Relaxed structures: Pn-3m SiC2N4(110) on F-43m AlAs(110)

1 cell of SiC2N4(110) on 3 of AlAs(110), with [001] along [1-1-2]; the film is strained by +4.5% and +4.5% in the plane and −7.5% along its normal. The learned potential PET-MAD placed the film on the substrate, for up to three pairs of terminations. DFT then relaxed up to 6 Å on each side of the interface, with the rest of the substrate held and the rest of the film rigid, and the same atoms of each slab alone.

The strained slab of Pn-3m SiC2N4(110) alone (16 C, 32 N and 8 Si atoms), relaxed in r2SCAN+rVV10:
56
Lattice="4.0073 5.6672 0 -8.0146 5.6672 0 0 0 28" pbc="T T F"
N -0.743 0.854 6.832
C 3.683 5.327 7.062
N -3.963 9.885 7.248
N -1.285 3.621 7.351
C -1.844 4.665 7.481
N -2.443 5.731 7.568
Si -0.611 2.11 7.881
Si -3.174 7.082 8.124
N -4.793 7.058 8.204
C -5.88 7.629 8.22
N 1.052 2.452 8.289
N -2.186 8.08 8.973
N -1.406 1.852 9.391
C -2.131 9.175 9.513
C 1.758 6.725 9.736
N -5.987 4.554 10.065
N 0.877 5.969 10.083
N 1.059 3.555 11.45
C 1.468 2.419 11.453
Si 0.389 5.117 11.451
C -2.534 5.246 11.457
N -1.332 5.165 11.463
N -3.743 5.335 11.452
Si -5.463 5.383 11.457
N -6.122 6.952 11.456
N -6.081 4.59 12.813
N 1.026 5.899 12.806
C 1.486 6.661 13.622
C -2.533 9.497 13.622
N -2.08 1.764 14.441
N -3.009 8.733 14.426
C 1.473 2.413 15.8
Si -1.456 2.549 15.8
N 0.264 2.501 15.796
N -2.115 4.118 15.799
C -2.539 5.252 15.796
N -2.948 6.389 15.793
N -5.339 7.999 15.807
Si -3.619 7.951 15.794
N -2.981 8.732 17.149
N -2.074 1.756 17.156
C -2.917 9.88 17.545
C 1.155 6.739 17.739
N -6.827 5.357 17.926
N 0.442 6 18.396
Si -0.901 5.238 18.944
N -2.276 6.056 19.12
C -3.5 6.189 19.22
N -4.666 6.359 19.254
N 0.883 1.914 19.437
Si -6.355 6.044 19.423
C 0.124 2.811 19.462
N -0.743 3.704 19.511
N -6.761 5.214 20.769
C -2.752 9.61 20.974
N -2.788 8.448 21.205
